Relaxed structures: I-4 ZnGa2Se4(001) on Fd-3m Si(100)

2 cells of ZnGa2Se4(001) on 4 of Si(100), with [110] along [011]; the film is strained by −1.8% and −1.8% in the plane and +1.9% along its normal. The learned potential PET-MAD placed the film on the substrate, for up to three pairs of terminations. DFT then relaxed up to 6 Å on each side of the interface, with the rest of the substrate held and the rest of the film rigid, and the same atoms of each slab alone.

The interface (16 Ga, 8 H, 32 Se, 68 Si and 8 Zn atoms), relaxed in r2SCAN+rVV10:
132
Lattice="7.6806 0 0 0 7.6806 0 0 0 60.48" pbc="T T F"
H 1.923 1.66 7.502
H 5.763 1.66 7.502
H 1.923 5.5 7.502
H 5.763 5.5 7.502
H 1.915 3.691 8.652
H 5.755 3.691 8.652
H 1.915 7.531 8.652
H 5.755 7.531 8.652
Si 1.92 2.223 8.875
Si 5.76 2.223 8.875
Si 1.92 6.063 8.875
Si 5.76 6.063 8.875
Si 3.839 1.895 10.167
Si 7.679 1.895 10.167
Si 3.839 5.736 10.167
Si 7.679 5.736 10.167
Si 0 3.818 11.523
Si 3.841 3.818 11.523
Si 0 7.658 11.523
Si 3.841 7.658 11.523
Si 1.92 0.002 12.879
Si 5.76 0.002 12.879
Si 1.92 3.842 12.879
Si 5.76 3.842 12.879
Si 1.92 1.92 14.234
Si 5.76 1.92 14.234
Si 1.92 5.76 14.234
Si 5.76 5.76 14.234
Si 0 1.92 15.591
Si 3.84 1.92 15.591
Si 0 5.76 15.591
Si 3.84 5.76 15.591
Si 0 0 16.949
Si 3.84 0 16.949
Si 0 3.84 16.949
Si 3.84 3.84 16.949
Si 1.92 0 18.307
Si 5.76 0 18.307
Si 1.92 3.84 18.307
Si 5.76 3.84 18.307
Si 1.92 1.92 19.665
Si 5.76 1.92 19.665
Si 1.92 5.76 19.665
Si 5.76 5.76 19.665
Si 0 1.92 21.022
Si 3.84 1.92 21.022
Si 0 5.76 21.022
Si 3.84 5.76 21.022
Si 0 0 22.38
Si 3.84 0 22.38
Si 0 3.84 22.38
Si 3.84 3.84 22.38
Si 1.92 0 23.738
Si 5.76 0 23.738
Si 1.92 3.84 23.738
Si 5.76 3.84 23.738
Si 1.92 1.92 25.096
Si 5.76 1.92 25.096
Si 1.92 5.76 25.096
Si 5.76 5.76 25.096
Si 3.842 1.921 26.433
Si 3.841 5.757 26.437
Si 0.006 1.921 26.497
Si 0.005 5.758 26.496
Si 3.856 0.003 27.772
Si 3.841 3.835 27.784
Si 0.012 0 27.887
Si 0.02 3.839 27.893
Si 2.001 3.865 29.23
Si 5.713 3.857 29.19
Si 2.003 7.659 29.197
Si 5.711 7.656 29.2
Si 5.655 1.923 30.526
Si 2.06 1.902 30.552
Si 5.708 5.748 30.579
Si 2.031 5.786 30.612
Ga 0.01 1.891 31.78
Zn 0.026 5.787 31.798
Se 3.875 1.934 32.036
Se 3.895 5.746 32.039
Se 7.501 3.818 33.321
Se 0.027 0.013 33.364
Ga 5.695 0.032 34.533
Ga 1.572 3.773 34.786
Se 1.901 1.696 35.886
Se 5.609 2.089 35.853
Se 5.646 5.646 35.852
Se 1.861 5.865 35.891
Zn 7.571 1.898 37.329
Ga 7.567 5.757 37.331
Ga 3.781 1.912 37.375
Zn 3.782 5.743 37.384
Se 3.866 0.008 38.831
Se 0.026 3.848 38.831
Se 3.635 3.808 38.832
Se 7.475 7.649 38.832
Ga 5.672 3.83 40.127
Ga 1.832 7.67 40.127
Se 5.692 1.792 41.421
Se 1.812 2.026 41.422
Se 1.852 5.632 41.421
Se 5.652 5.866 41.422
Zn 3.752 1.907 42.898
Ga 7.592 1.909 42.898
Ga 3.752 5.749 42.898
Zn 7.592 5.748 42.898
Se 0.026 0.008 44.374
Se 3.866 3.848 44.374
Se 7.475 3.808 44.375
Se 3.635 7.649 44.375
Ga 1.832 3.83 45.67
Ga 5.672 7.67 45.67
Se 1.852 1.792 46.964
Se 5.652 2.026 46.964
Se 5.692 5.632 46.964
Se 1.812 5.866 46.964
Ga 3.734 1.861 48.434
Zn 7.586 1.946 48.442
Zn 3.759 5.708 48.422
Ga 7.598 5.809 48.455
Se 7.344 0.033 49.89
Se 3.965 3.768 49.896
Se 0.186 3.886 49.853
Se 3.633 7.632 49.923
Ga 1.558 0.054 51.423
Ga 6.088 3.774 51.492
Zn 4.638 0.566 52.187
Ga 2.932 4.209 52.199
Se 6.551 1.81 52.707
Se 1.196 5.746 52.73
Se 4.963 5.45 52.784
Se 2.555 1.783 52.891

The strained slab of I-4 ZnGa2Se4(001) alone (16 Ga, 32 Se and 8 Zn atoms), relaxed in r2SCAN+rVV10:
56
Lattice="7.6806 0 0 0 7.6806 0 0 0 35.84" pbc="T T F"
Ga 1.01 2.384 7.045
Se 3.436 2.302 8.588
Se 0.612 4.507 8.717
Se 7.591 0.578 8.978
Se 3.792 7.668 8.965
Zn 1.539 6.666 9.648
Ga 1.827 3.214 10.221
Ga 5.779 0.145 10.449
Se 5.811 5.712 11.671
Se 5.61 2.161 11.768
Se 1.985 5.467 11.796
Se 1.793 1.532 11.902
Ga 0.009 5.753 13.206
Zn 3.928 5.765 13.236
Ga 3.754 1.908 13.257
Zn 7.509 1.933 13.268
Se 3.919 0.01 14.718
Se 3.687 3.811 14.718
Se 0.078 3.85 14.718
Se 7.528 7.651 14.718
Ga 5.724 3.832 16.013
Ga 1.884 7.673 16.013
Se 5.744 1.794 17.307
Se 1.864 2.028 17.308
Se 1.904 5.634 17.307
Se 5.704 5.868 17.308
Zn 3.804 1.909 18.784
Ga 7.644 1.911 18.784
Zn 7.645 5.75 18.784
Ga 3.804 5.751 18.784
Se 0.078 0.01 20.26
Se 7.528 3.811 20.261
Se 3.919 3.85 20.26
Se 3.687 7.651 20.261
Ga 1.884 3.832 21.556
Ga 5.724 7.673 21.556
Se 1.904 1.794 22.85
Se 5.744 5.634 22.85
Se 5.704 2.028 22.851
Se 1.864 5.868 22.851
Ga 3.786 1.863 24.32
Zn 7.638 1.948 24.328
Zn 3.811 5.71 24.309
Ga 7.65 5.811 24.341
Se 0.238 3.888 25.739
Se 7.396 0.035 25.776
Se 4.017 3.77 25.782
Se 3.686 7.635 25.809
Ga 1.61 0.056 27.309
Ga 6.141 3.776 27.378
Zn 4.69 0.568 28.073
Ga 2.984 4.211 28.085
Se 6.603 1.812 28.593
Se 1.248 5.748 28.616
Se 5.016 5.453 28.67
Se 2.607 1.785 28.777

The interface (16 Ga, 8 H, 32 Se, 68 Si and 8 Zn atoms), relaxed in r2SCAN+rVV10:
132
Lattice="7.6806 0 0 0 7.6806 0 0 0 60.48" pbc="T T F"
H 1.923 1.66 7.86
H 5.763 1.66 7.86
H 1.923 5.5 7.86
H 5.763 5.5 7.86
H 1.915 3.691 9.01
H 5.755 3.691 9.01
H 1.915 7.531 9.01
H 5.755 7.531 9.01
Si 1.92 2.223 9.234
Si 5.76 2.223 9.234
Si 1.92 6.063 9.234
Si 5.76 6.063 9.234
Si 3.839 1.895 10.525
Si 7.679 1.895 10.525
Si 3.839 5.736 10.525
Si 7.679 5.736 10.525
Si 0 3.818 11.882
Si 3.841 3.818 11.882
Si 0 7.658 11.882
Si 3.841 7.658 11.882
Si 1.92 0.002 13.238
Si 5.76 0.002 13.238
Si 1.92 3.842 13.238
Si 5.76 3.842 13.238
Si 1.92 1.92 14.592
Si 5.76 1.92 14.592
Si 1.92 5.76 14.592
Si 5.76 5.76 14.592
Si 0 1.92 15.95
Si 3.84 1.92 15.95
Si 0 5.76 15.95
Si 3.84 5.76 15.95
Si 0 0 17.308
Si 3.84 0 17.308
Si 0 3.84 17.308
Si 3.84 3.84 17.308
Si 1.92 0 18.665
Si 5.76 0 18.665
Si 1.92 3.84 18.665
Si 5.76 3.84 18.665
Si 1.92 1.92 20.023
Si 5.76 1.92 20.023
Si 1.92 5.76 20.023
Si 5.76 5.76 20.023
Si 0 1.92 21.381
Si 3.84 1.92 21.381
Si 0 5.76 21.381
Si 3.84 5.76 21.381
Si 0 0 22.739
Si 3.84 0 22.739
Si 0 3.84 22.739
Si 3.84 3.84 22.739
Si 1.92 0 24.096
Si 5.76 0 24.096
Si 1.92 3.84 24.096
Si 5.76 3.84 24.096
Si 1.92 1.92 25.454
Si 5.76 1.92 25.454
Si 1.92 5.76 25.454
Si 5.76 5.76 25.454
Si 0 1.921 26.783
Si 0 5.76 26.774
Si 3.84 5.758 26.836
Si 3.84 1.919 26.86
Si 7.676 3.848 28.12
Si 0.002 7.673 28.119
Si 3.84 3.853 28.249
Si 3.836 7.662 28.245
Si 1.867 3.836 29.583
Si 5.806 3.843 29.597
Si 1.87 7.665 29.599
Si 5.809 7.671 29.579
Si 1.142 1.916 30.76
Si 6.529 1.916 30.758
Si 1.177 5.742 30.789
Si 6.497 5.766 30.788
Ga 3.837 1.866 30.99
Se 2.125 5.783 32.929
Se 5.537 5.76 32.925
Se 1.949 1.929 33.03
Se 5.724 1.935 33.03
Ga 1.836 3.905 34.383
Zn 5.789 3.901 34.447
Zn 1.869 7.648 34.446
Ga 5.825 7.639 34.38
Se 3.882 0.122 35.842
Se 3.779 3.739 35.844
Se 0.002 4.013 35.937
Se 7.657 7.529 35.936
Ga 7.67 1.931 37.185
Ga 3.83 5.771 37.167
Se 2.027 1.911 38.472
Se 5.633 1.951 38.471
Se 1.793 5.792 38.471
Se 5.867 5.752 38.472
Ga 1.91 0.011 39.947
Zn 5.748 0.011 39.947
Zn 1.908 3.852 39.947
Ga 5.75 3.851 39.947
Se 0.009 0.126 41.423
Se 7.649 3.735 41.424
Se 3.849 3.966 41.423
Se 3.809 7.575 41.424
Ga 3.831 1.931 42.719
Ga 7.671 5.771 42.719
Se 5.867 1.911 44.014
Se 1.793 1.951 44.013
Se 2.027 5.752 44.014
Se 5.633 5.792 44.013
Zn 1.908 0.011 45.49
Ga 5.75 0.011 45.49
Ga 1.91 3.851 45.49
Zn 5.748 3.852 45.49
Se 3.849 0.126 46.966
Se 3.809 3.735 46.967
Se 0.009 3.966 46.966
Se 7.649 7.575 46.967
Ga 3.831 5.77 48.25
Ga 7.669 1.93 48.251
Se 2.04 1.931 49.523
Se 5.628 1.927 49.537
Se 5.872 5.722 49.569
Se 1.788 5.815 49.569
Ga 2.156 0.056 51.019
Ga 5.502 3.811 51.028
Zn 2.187 3.86 51.007
Zn 5.471 7.669 51.013
Se 7.673 0.274 52.469
Se 7.668 3.573 52.475
Se 3.783 0.022 52.644
Se 3.865 3.82 52.646
Ga 0.027 5.763 52.69

The strained slab of I-4 ZnGa2Se4(001) alone (16 Ga, 32 Se and 8 Zn atoms), relaxed in r2SCAN+rVV10:
56
Lattice="7.6806 0 0 0 7.6806 0 0 0 33.6" pbc="T T F"
Ga 3.97 0.479 6.846
Se 1.868 1.598 6.907
Se 1.657 5.581 6.856
Se 5.572 6.199 6.877
Se 5.872 1.969 7.033
Ga 1.948 3.758 8.281
Zn 5.561 4.08 8.307
Zn 1.778 7.317 8.486
Ga 5.98 0.108 8.643
Se 7.662 3.887 9.735
Se 3.839 0.132 9.918
Se 3.78 3.701 9.894
Se 0.037 7.483 10.158
Ga 7.669 1.996 11.223
Ga 3.825 5.754 11.193
Se 2.023 1.912 12.516
Se 5.63 1.951 12.515
Se 1.789 5.792 12.515
Se 5.864 5.752 12.516
Ga 1.906 0.011 13.992
Zn 5.745 0.012 13.992
Zn 1.905 3.852 13.992
Ga 5.746 3.852 13.992
Se 0.005 0.126 15.468
Se 7.646 3.735 15.469
Se 3.845 3.966 15.468
Se 3.806 7.575 15.469
Ga 3.827 1.931 16.764
Ga 7.668 5.772 16.764
Se 5.864 1.912 18.058
Se 1.789 1.951 18.058
Se 2.023 5.752 18.058
Se 5.63 5.792 18.058
Zn 1.905 0.012 19.534
Ga 5.746 0.011 19.534
Ga 1.906 3.852 19.534
Zn 5.745 3.852 19.534
Se 3.845 0.126 21.01
Se 3.806 3.735 21.011
Se 0.005 3.966 21.01
Se 7.646 7.575 21.011
Ga 7.665 1.93 22.295
Ga 3.828 5.77 22.294
Se 2.036 1.931 23.567
Se 5.624 1.928 23.582
Se 5.868 5.723 23.614
Se 1.785 5.815 23.613
Ga 2.152 0.056 25.063
Ga 5.499 3.811 25.072
Zn 2.183 3.86 25.051
Zn 5.467 7.669 25.057
Se 7.669 0.274 26.514
Se 7.665 3.573 26.519
Se 3.78 0.022 26.689
Se 3.861 3.82 26.691
Ga 0.023 5.763 26.734
